Relaxed surfaces of Hf2ReZn (Fm-3m)

Miller indices refer to the conventional cell with roughly a = 6.4 Å. A slab's termination, or an adsorbate's site, needn't be the most stable one. Unless it was free, the lattice is the bulk crystal's, which may come from another functional.

A (111) slab (16 Hf, 8 Re and 8 Zn atoms), relaxed in PBEsol:
32
Lattice="4.6098 0 0 0 7.9843 0 0 0 30.0554" pbc="T T F"
Zn 0 2.694 7.712
Hf 2.305 1.21 8.437
Hf 0 5.421 8.459
Re 2.305 3.963 9.384
Re 0 0.025 9.491
Hf 2.305 6.621 10.21
Hf 0 2.691 10.315
Zn 2.305 1.294 11.226
Zn 0 5.358 11.25
Hf 2.305 3.996 12.186
Hf 0 7.982 12.235
Re 0 2.667 13.15
Re 2.305 6.65 13.138
Hf 2.305 1.326 14.071
Hf 0 5.327 14.08
Zn 2.305 3.988 15.001
Zn 0 0.004 15.054
Hf 0 2.666 15.985
Hf 2.305 6.649 15.975
Re 2.305 1.325 16.906
Re 0 5.327 16.918
Hf 2.305 3.995 17.821
Hf 0 7.981 17.869
Zn 0 2.699 18.829
Zn 2.305 6.619 18.805
Hf 2.305 1.301 19.741
Hf 0 5.356 19.846
Re 2.305 3.967 20.564
Re 0 0.029 20.671
Hf 0 2.782 21.619
Hf 2.305 6.555 21.596
Zn 2.305 1.298 22.343

A (111) slab (8 Hf, 4 Re and 4 Zn atoms), relaxed in PBEsol with the first 6 atoms held:
16
Lattice="4.6098 0 0 -2.3049 3.9922 0 0 0 29.1144" pbc="T T F"
Hf 0 0 12.205
Re 0 2.661 13.146
Hf 2.305 1.331 14.087
Zn 0 0 15.028
Hf 0 2.661 15.969
Re 2.305 1.331 16.91
Zn 0 2.661 7.695
Hf 2.305 1.331 8.45
Re 0 0 9.402
Hf 0 2.661 10.322
Zn 2.305 1.331 11.252
Hf 0 0 17.851
Zn 0 2.661 18.787
Hf 2.305 1.331 19.835
Re 0 0 20.567
Hf 0 2.661 21.561

A (110) slab (14 Hf, 7 Re and 7 Zn atoms), relaxed in PBEsol:
28
Lattice="4.6098 0 0 0 6.5192 0 0 0 28.8293" pbc="T T F"
Hf 2.305 1.568 7.501
Zn 0 3.26 7.487
Hf 2.305 4.951 7.501
Re 0 0 7.721
Zn 2.305 0 9.817
Hf 0 1.628 9.805
Re 2.305 3.26 9.776
Hf 0 4.891 9.805
Re 0 0 12.131
Hf 2.305 1.635 12.107
Zn 0 3.26 12.114
Hf 2.305 4.884 12.107
Zn 2.305 0 14.415
Hf 0 1.629 14.415
Re 2.305 3.26 14.415
Hf 0 4.89 14.415
Re 0 0 16.698
Hf 2.305 1.635 16.723
Zn 0 3.26 16.716
Hf 2.305 4.884 16.723
Zn 2.305 0 19.012
Hf 0 1.628 19.024
Hf 0 4.891 19.024
Re 2.305 3.26 19.053
Re 0 0 21.108
Hf 2.305 1.568 21.329
Zn 0 3.26 21.342
Hf 2.305 4.951 21.329

A (331) slab (28 Hf, 14 Re and 14 Zn atoms), relaxed in PBEsol:
56
Lattice="9.2195 0 0 2.3049 10.0467 0 0 0 25.4692" pbc="T T F"
Zn 4.609 3.007 7.719
Hf 2.222 1.569 7.986
Hf 6.996 1.575 7.984
Re 4.615 0.147 8.469
Re 9.217 0.059 8.51
Hf 4.628 8.572 8.611
Hf 9.201 8.565 8.607
Zn 2.291 6.906 8.954
Zn 6.927 6.903 8.964
Hf 9.221 5.249 9.296
Hf 4.604 5.34 9.316
Re 2.33 3.712 9.81
Re 6.89 3.716 9.815
Hf 9.219 2.206 10.112
Hf 4.61 2.148 10.201
Zn 2.287 0.56 10.54
Zn 6.933 0.559 10.537
Hf 2.301 8.984 10.879
Hf 6.919 8.995 10.871
Re 4.612 7.394 11.202
Re 9.217 7.368 11.178
Hf 2.298 5.802 11.562
Hf 6.92 5.807 11.567
Zn 4.607 4.31 11.994
Zn 9.221 4.291 11.983
Hf 2.302 2.676 12.376
Hf 6.916 2.68 12.377
Re 9.216 1.069 12.714
Re 4.613 1.046 12.755
Hf 4.613 9.486 13.094
Hf 9.218 9.482 13.092
Zn 2.307 7.851 13.475
Zn 6.913 7.87 13.486
Hf 4.616 6.36 13.908
Hf 9.214 6.354 13.902
Re 2.303 4.768 14.267
Re 6.917 4.794 14.291
Hf 4.613 3.178 14.59
Hf 9.215 3.166 14.598
Zn 2.323 1.556 14.929
Zn 6.896 1.556 14.932
Hf 2.304 10.014 15.268
Hf 6.916 9.955 15.358
Re 4.585 8.449 15.659
Re 9.244 8.446 15.655
Hf 2.311 6.822 16.153
Hf 6.913 6.913 16.173
Zn 4.624 5.256 16.516
Zn 9.207 5.259 16.505
Hf 2.287 3.589 16.858
Hf 6.933 3.597 16.862
Re 9.214 1.968 17
Re 4.612 2.056 16.96
Hf 2.387 0.546 17.483
Hf 6.833 0.541 17.486
Zn 2.306 9.155 17.751

A (311) slab (28 Hf, 14 Re and 14 Zn atoms), relaxed in PBEsol:
56
Lattice="7.9843 0 0 2.6614 8.827 0 0 0 28.7593" pbc="T T F"
Re 7.873 0.031 7.89
Hf 5.405 0.797 8.045
Hf 6.523 5.232 8.161
Zn 3.955 6.18 8.419
Zn 2.638 1.506 8.467
Hf 7.974 2.407 8.995
Hf 9.274 6.845 8.985
Re 6.673 7.58 9.507
Re 5.387 3.221 9.553
Hf 2.714 4.011 9.804
Hf 3.969 8.441 9.992
Zn 8.017 4.803 10.436
Zn 6.669 0.404 10.456
Hf 4.012 1.197 10.885
Hf 5.31 5.624 10.923
Re 1.34 2.04 11.437
Re 2.631 6.396 11.435
Hf 6.654 2.817 11.944
Hf 7.971 7.22 11.923
Zn 3.941 3.611 12.366
Zn 5.325 8.043 12.451
Hf 7.983 0 12.91
Hf 9.309 4.416 12.89
Re 5.325 0.801 13.402
Re 6.645 5.221 13.425
Hf 2.679 1.608 13.894
Hf 3.987 6.015 13.873
Zn 7.984 2.407 14.38
Zn 9.315 6.821 14.38
Hf 5.306 3.207 14.865
Hf 6.658 7.627 14.886
Re 4.001 8.42 15.335
Re 2.659 4.014 15.357
Hf 7.986 4.815 15.85
Hf 6.659 0.399 15.869
Zn 5.321 5.599 16.309
Zn 4.043 1.204 16.394
Hf 1.33 1.998 16.815
Hf 2.675 6.421 16.836
Re 6.644 2.775 17.322
Re 8.015 7.246 17.325
Hf 5.336 8.017 17.836
Hf 3.972 3.618 17.875
Zn 7.952 0.011 18.323
Zn 9.3 4.41 18.303
Hf 6.677 5.2 18.767
Hf 5.27 0.803 18.955
Re 2.598 1.594 19.206
Re 3.973 6.062 19.253
Hf 7.994 2.407 19.764
Hf 9.356 6.797 19.774
Zn 5.347 3.309 20.293
Zn 6.691 7.462 20.34
Hf 4.123 8.41 20.598
Hf 2.579 4.017 20.714
Re 8.096 4.783 20.869

A (210) slab (28 Hf, 14 Re and 14 Zn atoms), relaxed in PBEsol:
56
Lattice="6.5192 0 0 0 14.5773 0 0 0 25.2041" pbc="T T F"
Zn 3.26 0.165 7.504
Re 0 14.485 7.845
Zn 0 2.693 8.333
Hf 1.609 12.46 8.265
Hf 4.91 12.46 8.265
Hf 1.616 4.979 8.404
Hf 4.904 4.979 8.404
Zn 3.26 10.241 8.952
Re 3.26 3.047 9.081
Re 0 10.288 9.131
Hf 1.598 8.086 9.579
Hf 4.921 8.086 9.579
Hf 1.632 0.779 9.688
Hf 4.887 0.779 9.688
Re 0 5.865 10.393
Zn 3.26 5.931 10.425
Re 3.26 13.127 10.436
Zn 0 13.208 10.425
Hf 1.608 10.937 11.128
Hf 4.912 10.937 11.128
Hf 1.611 3.649 11.155
Hf 4.908 3.649 11.155
Zn 0 8.709 11.806
Re 3.26 8.703 11.78
Re 0 1.444 11.901
Zn 3.26 1.458 11.925
Hf 1.636 6.56 12.602
Hf 4.883 6.56 12.602
Hf 1.641 13.848 12.602
Hf 4.878 13.848 12.602
Re 0 11.675 13.303
Zn 3.26 11.662 13.279
Zn 0 4.41 13.398
Re 3.26 4.416 13.424
Hf 1.611 9.47 14.049
Hf 4.908 9.47 14.049
Hf 1.608 2.183 14.076
Hf 4.912 2.183 14.076
Zn 3.26 7.189 14.779
Re 0 7.255 14.811
Zn 0 14.488 14.779
Re 3.26 14.57 14.768
Hf 1.632 12.341 15.516
Hf 4.887 12.341 15.516
Hf 1.598 5.034 15.625
Hf 4.921 5.034 15.625
Re 0 2.832 16.073
Re 3.26 10.073 16.123
Zn 3.26 2.878 16.252
Hf 1.616 8.141 16.8
Hf 4.904 8.141 16.8
Hf 1.609 0.659 16.939
Hf 4.91 0.659 16.939
Zn 0 10.426 16.871
Re 0 13.212 17.359
Zn 3.26 12.955 17.7
